Relaxed structures from a DFT study of an O vacancy near the interface of amorphous HfO2 on amorphous InGa3Zn2O8

They can include metastable forms and reference structures, such as a clean host or a free molecule. Learned potentials proposed many of the starting structures, and made any amorphous part.

A periodic cell (Ga60Hf80In20O319Zn40, charge +2), relaxed in HSE06:
519
Lattice="11 11 0 -11 11 0 0 0 25.96" pbc="T T T"
Ga 0.874 4.838 0.178
Ga 0.876 15.82 0.199
O 0.64 1.32 0.382
O 0.647 12.316 0.39
Ga -9.179 9.324 0.564
Ga 1.815 9.341 0.555
O 4.512 5.731 0.702
O -6.698 10.98 0.652
O 4.286 10.975 0.653
O 4.523 16.734 0.729
O 0.573 8.008 0.775
O 0.592 18.984 0.795
O -0.722 5.83 0.927
O -7.524 8.452 0.906
O 3.461 8.451 0.893
Zn -6.241 12.887 0.991
Zn 4.753 12.876 1.009
O -0.724 16.81 0.951
In -1.264 2.439 1.103
In -1.26 13.426 1.103
O -3.282 9.944 1.294
O 7.694 9.946 1.315
O 1.832 5.488 1.666
O -3.806 5.859 1.714
Zn -3.715 11.835 1.696
Zn 7.281 11.839 1.72
O 1.84 16.481 1.681
O -3.815 16.852 1.704
Zn -3.908 7.961 1.79
Zn 7.079 7.953 1.789
In -1.221 9.809 1.842
In 9.768 9.814 1.844
O -9.985 10.336 1.932
O 1.011 10.337 1.936
Ga -6.495 9.772 2.091
Ga 4.495 9.769 2.093
Ga -9.607 12.278 2.134
Ga 1.395 12.277 2.143
O -4.783 13.613 2.132
O 6.215 13.614 2.148
Zn -5.29 15.572 2.092
Zn 5.713 15.575 2.092
Ga 0.503 6.755 2.249
O -7.857 13.017 2.175
O 3.146 13.011 2.196
Ga 0.519 17.748 2.27
O -1.954 18.781 2.331
O 0.576 3.011 2.39
In 3.457 6.763 2.435
O -1.948 7.782 2.352
O 0.582 14.013 2.391
In 3.47 17.763 2.449
O -1.668 11.852 2.473
O 9.332 11.859 2.471
O -2.112 14.71 2.544
Ga -2.101 16.593 2.531
O -2.111 3.717 2.556
Ga -2.104 5.601 2.552
Zn 2.622 3.833 2.698
Zn 2.632 14.83 2.71
O -5.775 8.078 2.859
O 5.209 8.072 2.854
O -5.226 11.048 2.975
O 5.76 11.047 2.992
O 1.705 7.842 3.128
O 1.72 18.844 3.143
O 4.221 4.923 3.361
O 4.232 15.918 3.373
O -0.406 5.775 3.538
O -7.669 10.17 3.453
O 3.322 10.16 3.459
O -0.407 16.776 3.549
Zn -3.454 13.856 3.624
Zn 7.539 13.871 3.637
Ga 1.493 9.643 3.727
Ga -9.497 9.654 3.717
Zn -6.963 12.007 3.703
Zn 4.033 11.996 3.721
Ga 0.16 4.055 3.886
Ga 0.168 15.056 3.887
O -0.721 9.646 3.99
O -0.73 20.648 3.986
O 1.16 11.745 4.072
O -9.841 11.751 4.061
O -2.809 6.053 4.313
O -2.823 17.055 4.283
In -1.962 7.964 4.503
Ga -4.263 10.661 4.47
Ga 6.734 10.657 4.481
In -0.927 11.792 4.506
In 10.073 11.8 4.498
In -1.971 18.961 4.481
O 1.894 4.26 4.561
O 1.9 15.265 4.566
Ga -5.563 7.891 4.711
Ga 5.423 7.885 4.706
O -3.912 8.898 4.681
O 7.077 8.889 4.671
O 3.454 6.908 4.881
O -2.992 11.984 4.935
O 8.011 11.979 4.94
O 3.472 17.913 4.881
O -0.755 2.963 5.045
O -0.76 13.957 5.029
O -4.412 14.579 5.082
O 6.599 14.581 5.11
Ga 3.445 5.067 5.151
Ga 3.455 16.069 5.156
O 3.682 12.949 5.295
O -7.329 12.968 5.268
Ga -3.8 16.205 5.539
Ga -3.79 5.207 5.574
O 1.592 9.302 5.579
O 1.596 20.32 5.567
O -5.1 6.463 5.725
O 5.886 6.453 5.714
O 5.872 11.247 5.991
O -5.151 11.261 5.963
In -9.123 12.291 6.003
In 1.886 12.261 6.016
Ga 2.745 8.035 6.125
Ga 2.744 19.047 6.106
Zn -5.95 13.92 6.159
Zn 5.057 13.917 6.181
O -6.448 8.724 6.326
O 4.554 8.707 6.327
O -1.297 18.921 6.44
O -0.219 0.353 6.541
O -1.292 7.913 6.465
O -0.21 11.334 6.557
Zn -0.016 20.349 6.642
Zn 0.001 9.328 6.69
Ga -0.578 3.408 6.814
O 4.056 4.546 6.829
Ga -3.58 12.137 6.757
Ga 7.455 12.13 6.768
Ga -0.581 14.414 6.793
O 4.071 15.554 6.828
Ga -6.299 10.417 7.094
Ga 4.72 10.391 7.102
O 1.028 2.655 7.331
O -3.078 5.204 7.303
O -0.488 5.155 7.302
O 1.021 13.65 7.306
O -3.082 16.208 7.262
O -0.491 16.162 7.268
Zn 5.641 7.25 7.41
Zn -5.381 7.264 7.412
O -8.01 11.05 7.375
O 3.007 11.016 7.386
O -1.931 2.338 7.596
Ga -1.9 6.628 7.629
O -4.709 13.348 7.577
O -1.938 13.347 7.57
O 6.317 13.335 7.588
Ga -1.906 17.631 7.598
O 2.018 7.455 7.709
O 2.004 18.471 7.682
O -2.723 10.797 7.776
O 8.292 10.78 7.803
O -3.637 7.681 8.236
O 7.382 7.664 8.234
Ga 9.914 11.641 8.211
Ga -1.106 11.666 8.188
Zn 0.894 16.926 8.234
Zn 0.895 5.927 8.265
O 5.752 10.385 8.609
O -5.262 10.453 8.594
O 0.35 20.888 8.646
In -3.327 3.625 8.723
O 0.39 9.834 8.67
In -3.339 14.639 8.671
Ga 4.203 4.702 8.752
Ga -3.601 9.462 8.824
Ga 4.203 15.711 8.759
O -6.49 6.694 8.891
O 4.519 6.69 8.889
Ga 7.431 9.429 8.851
Ga -8.843 10.401 8.888
Ga 2.179 10.378 8.906
Zn 1.754 2.705 9.037
Zn 1.74 13.697 9.01
O 3.741 13.923 9.124
O -0.837 6.919 9.225
Zn 5.497 12.525 9.167
Zn -5.556 12.572 9.2
O -7.256 13.928 9.184
O -0.835 17.931 9.185
Ga 2.817 7.424 9.445
Ga 2.804 18.439 9.414
O -7.589 9.223 9.542
O 2.341 5.509 9.594
O 3.419 9.203 9.596
O -5.01 15.674 9.558
O 5.993 15.674 9.556
O 2.316 16.532 9.571
Ga -0.313 8.718 10.007
O -9.078 11.827 9.985
O 1.948 11.821 9.979
O -1.086 12.027 10.023
O 9.882 12.032 10.047
Ga -0.314 19.724 9.968
O 8.93 9.348 10.136
O -2.089 9.387 10.095
O -3.846 13.105 10.101
O 7.156 13.091 10.145
In -4.674 6.679 10.159
In 6.298 6.67 10.192
O -2.154 15.201 10.428
O -2.198 4.203 10.523
O -4.634 8.883 10.457
O 6.414 8.852 10.493
O 1.299 7.856 10.623
Ga 4.852 9.908 10.647
O 1.287 18.919 10.575
Ga -1.481 5.909 10.718
Ga -6.199 9.922 10.658
O 4.813 11.725 10.741
O 1.091 14.213 10.739
Ga -1.468 16.906 10.656
O 1.077 3.214 10.774
O -6.22 11.739 10.791
Ga -2.69 11.992 10.976
Ga 8.3 11.967 11.034
Zn 0.485 11.498 11.144
In 3.353 13.093 11.131
Zn 0.457 0.508 11.155
O -2.866 6.943 11.178
In -7.725 13.043 11.228
O -2.877 17.883 11.18
Ga 1.803 4.891 11.367
Ga 1.814 15.889 11.364
Ga -3.108 8.897 11.62
Zn -3.709 14.519 11.582
O 3.506 15.123 11.635
O -0.04 5.402 11.717
Ga 7.942 8.821 11.686
Zn 7.188 14.472 11.683
O -0.044 16.396 11.674
O 3.45 4.05 11.756
O -5.813 6.653 11.886
O 5.077 6.659 11.891
O 0.043 9.62 11.857
O 0.074 20.69 11.895
In -0.742 3.207 12.037
In -0.674 14.18 12.036
O 7.71 10.704 12.234
O -3.359 10.776 12.169
O -6.612 9.36 12.348
O 4.515 9.413 12.375
Ga 4.734 5.027 12.524
Ga 1.092 8.055 12.515
O -2.547 13.131 12.481
Ga 4.741 16.064 12.543
Ga 1.092 19.134 12.474
O 8.359 13.105 12.552
O 2.059 6.334 12.832
O 2.069 17.456 12.793
O -0.039 1.353 12.858
O 2.94 12.132 12.908
O 0.135 12.354 12.878
O -8.241 12.041 12.969
O -4.797 15.053 12.992
O 5.995 14.856 13.087
Zn -5.366 8.098 13.153
Zn 5.67 8.085 13.166
O -3.484 8.404 13.314
O 1.293 14.859 13.295
O 1.114 3.707 13.435
O 7.57 8.28 13.38
Zn -0.599 10.53 13.433
O -0.454 18.48 13.385
Zn 3.428 10.338 13.532
Zn 10.393 10.514 13.501
O -0.397 7.431 13.57
Zn -7.602 10.287 13.607
O -1.533 4.421 13.668
O -1.279 15.244 13.794
Hf 0.228 16.612 13.843
Hf 0.208 5.491 13.941
O 2.15 8.651 14.017
Hf -3.552 11.829 14.061
Hf 7.443 11.791 14.1
Hf 1.751 13.15 14.087
O 2.005 19.729 14.082
Hf 1.507 1.938 14.208
O 4.198 16.335 14.319
O 4.278 5.202 14.37
Zn -2.054 7.891 14.415
Zn -2.064 18.538 14.508
Hf 3.176 6.904 14.632
O -2.095 10.676 14.703
Hf 3.132 18.015 14.659
O 9 10.759 14.795
O -5.222 12.992 14.764
O -6.104 7.981 14.945
O 5.731 12.841 14.891
O 4.938 7.869 14.961
O 0.37 10.587 15.109
Hf -5.3 14.983 15.076
O -10.38 11.095 15.171
Hf 5.202 14.789 15.152
O 6.237 10.452 15.252
O -4.826 10.587 15.273
O -2.414 13.14 15.303
O 8.487 13.172 15.341
O 1.637 16.769 15.325
O 1.698 5.719 15.357
O 3.141 10.799 15.4
O 3.176 13.924 15.432
Hf -2.291 4.194 15.547
O -7.678 10.546 15.533
O -7.933 13.342 15.529
O -4.078 4.989 15.599
O -3.715 16.041 15.616
O -0.924 16.974 15.617
O 0.681 12.986 15.792
Hf -1.872 15.127 15.773
O -0.718 5.506 15.859
O 0.369 2.559 15.993
O -2.993 7.868 16.077
Hf 1.637 9.473 16.077
Hf -1.002 11.818 16.094
Hf -9.432 9.512 16.173
Hf -6.296 11.859 16.15
Hf 9.969 12.004 16.181
O -2.956 18.863 16.176
Hf 4.801 11.568 16.287
Hf 6.217 8.706 16.38
Hf -4.837 8.804 16.393
O 2.692 7.648 16.564
O 2.689 18.72 16.588
O -0.03 8.11 16.65
O 0.004 19.151 16.721
O -0.01 15.055 16.968
Hf 0.679 17.224 17.048
Hf 0.79 6.342 17.061
O -5.614 14.897 17.063
Hf 2.02 2.824 17.228
Hf 1.919 13.992 17.16
O 5.299 14.908 17.155
O -5.514 7.15 17.541
O 4.803 9.746 17.499
O -1.01 10.365 17.525
O 10.062 10.432 17.496
O -2.475 4.261 17.564
O 5.507 7.169 17.614
O -4.946 12.159 17.643
Hf -1.893 8.443 17.725
O 6.095 12.152 17.717
O -2.527 15.249 17.7
Hf -4.235 5.537 17.788
O -6.085 9.716 17.823
O 3.549 12.747 17.798
Hf -4.11 16.574 17.836
Hf -1.864 19.514 17.788
O 1.996 4.682 17.924
O -3.561 9.565 17.935
O -8.825 10.045 17.929
O 2.163 10.045 17.87
O -7.405 12.743 17.93
O -1.379 12.829 17.868
O -1.469 1.845 17.976
O 7.408 9.597 18.004
O 2.174 15.842 17.986
Hf 3.681 8.044 18.392
Hf -7.321 8.072 18.415
O 1.088 1.634 18.545
O -2.794 6.77 18.64
O 1.129 12.789 18.606
O -0.258 5.602 18.735
O -2.737 17.818 18.686
Hf -5.634 13.775 18.833
Hf -1.008 3.612 18.941
O 1.651 7.44 18.925
Hf 5.285 13.756 18.853
Hf -0.886 14.63 18.867
O -0.229 16.741 18.871
O 1.675 18.511 19.003
Hf -4.537 10.886 19.238
Hf -0.889 11.42 19.248
Hf 6.558 10.974 19.35
Hf 10.184 11.386 19.287
Hf 2.684 11.468 19.289
Hf -8.249 11.4 19.386
O -4.873 15.706 19.435
O -0.863 8.297 19.508
O 6.096 15.683 19.451
O 3.785 6.313 19.574
O -0.843 19.438 19.561
O 3.848 17.416 19.651
O -4.009 13.048 19.832
Hf 1.767 5.554 19.902
O 6.958 13.048 19.886
Hf 1.799 16.619 19.903
O 3.427 9.338 20.006
O -6.296 11.88 20.019
O 4.655 11.889 19.974
O -7.665 9.386 20.096
O -2.586 10.744 20.096
O 0.811 10.686 20.102
O -2.199 4.449 20.201
O -10.15 10.737 20.24
O 8.464 10.784 20.169
O -2.111 15.484 20.227
O 0.718 3.841 20.28
O 0.751 14.9 20.31
Hf -1.573 6.444 20.375
O -6.774 14.388 20.415
O 4.172 14.392 20.442
Hf -1.52 17.451 20.436
O -1.08 2.041 20.489
Hf 0.918 8.701 20.494
O -1.093 13.062 20.465
Hf 0.976 19.724 20.555
O -4.81 9.709 20.957
O 6.218 9.755 20.996
O 2.362 12.545 21.132
O -8.594 12.595 21.121
Hf 4.74 5.278 21.153
O 0.403 6.689 21.191
Hf 4.726 16.289 21.176
O -2.905 7.636 21.305
Hf -3.345 14.249 21.304
O 0.421 17.754 21.267
O -2.9 18.651 21.324
Hf 7.586 14.236 21.373
Hf 0.587 13.312 21.541
Hf 0.601 2.265 21.562
O 2.653 5.534 21.709
O 2.668 16.565 21.733
Hf 4.415 9.021 21.845
Hf -2.858 9.581 21.803
O 5.305 7.152 21.946
Hf -6.591 9.009 21.888
O -0.679 9.427 21.89
Hf 8.186 9.58 21.856
O -4.394 4.871 22.004
O -5.684 7.143 22.005
Hf -6.752 12.98 22.015
Hf 4.189 12.977 22.027
O -4.362 15.876 21.97
O -0.67 20.438 21.969
O 2.292 8.376 22.052
O 2.32 19.388 22.148
O -1.887 5.605 22.388
O -1.866 16.645 22.433
O -6.761 10.934 22.526
O 4.227 10.932 22.515
O -4.748 13.13 22.509
O 6.209 13.126 22.54
Hf -3.75 6.632 22.93
O 4.223 14.941 22.907
O -6.751 14.952 22.88
Hf -3.742 17.632 22.927
O -2.316 2.783 22.988
Hf 1.652 6.718 23.048
O -2.288 13.8 22.963
O 0.47 3.457 23.133
O 0.484 14.466 23.144
Hf 1.65 17.72 23.087
O 0.465 0.911 23.242
O 0.442 11.917 23.226
O -3.749 8.656 23.48
O 7.251 8.658 23.501
O -2.281 10.702 23.466
O 8.73 10.704 23.529
Hf -0.295 10.119 23.721
Hf -0.272 21.12 23.787
Hf -1.36 4.381 23.898
O 0.35 8.163 23.917
Hf -1.349 15.378 23.905
O -6.694 8.902 24.02
O 4.285 8.89 23.988
O -7.823 12.689 24.022
O 3.168 12.675 24.016
O 0.352 19.162 23.975
O 5.808 5.951 24.445
O 3.122 6.344 24.361
Hf -3.891 13.187 24.416
Hf 7.092 13.181 24.45
O 3.134 17.34 24.398
O 0.331 5.763 24.486
O -5.179 5.942 24.469
O 0.331 16.759 24.521
Hf -7.065 10.838 24.562
Hf 3.932 10.825 24.553
Hf 1.277 2.176 24.679
O -2.453 6.468 24.666
O -4.904 11.277 24.673
O 6.088 11.268 24.686
Hf 1.27 13.16 24.675
O -2.471 17.49 24.693
Hf 4.154 4.467 24.769
Hf 4.147 15.466 24.789
O 1.924 10.259 24.944
O -9.074 10.256 24.959
O -2.968 3.899 25.096
Hf -3.474 9.931 25.134
O -2.972 14.904 25.079
Hf 7.52 9.928 25.157
Hf -0.778 7.338 25.371
Hf -6.336 7.435 25.366
Hf 4.648 7.438 25.35
O -5.583 13.985 25.39
O 5.409 13.98 25.416
Hf -0.788 18.327 25.41
O -0.319 3.481 25.534
O 2.34 3.818 25.456
O -1.365 9.377 25.486
O -0.32 14.47 25.539
O 2.34 14.799 25.472
O -1.362 20.375 25.542
Zn -3.767 5.481 25.815
Zn -3.786 16.478 25.804
O -4.667 8.352 25.947
O -2.776 12.261 25.878
O 8.211 12.265 25.903
O 6.305 8.356 25.954
